Relaxed surfaces of ZrTiO4 (C2/c)

Miller indices refer to the conventional cell with roughly a = 6.6 Å, b = 10.4 Å, c = 4.9 Å, beta = 130.7°. A slab's termination, or an adsorbate's site, needn't be the most stable one. Unless it was free, the lattice is the bulk crystal's, which may come from another functional.

A (010) slab (16 O, 4 Ti and 4 Zr atoms), relaxed in r2SCAN:
24
Lattice="4.8885 0 0 -0.6124 5.0052 0 0 0 24.5635" pbc="T T F"
O 4.657 1.142 7.439
O 2.064 3.863 7.439
Ti 3.666 0 8.421
Zr 0.916 2.503 8.419
O 2.349 1.192 9.172
O 4.371 3.813 9.172
O -0.037 1.356 10.087
O 1.869 3.649 10.087
Ti 1.222 0 10.651
Zr 3.36 2.503 11.033
O 2.413 0.806 11.787
O 4.307 4.199 11.787
O 4.613 1.697 12.776
O 2.107 3.308 12.776
Zr 3.666 0 13.531
Ti 0.916 2.503 13.912
O 2.175 1.146 14.477
O -0.343 3.859 14.477
O 4.677 1.311 15.391
O 2.043 3.694 15.391
Zr 1.222 0 16.144
Ti 3.36 2.503 16.142
O 2.37 1.36 17.124
O 4.35 3.645 17.124
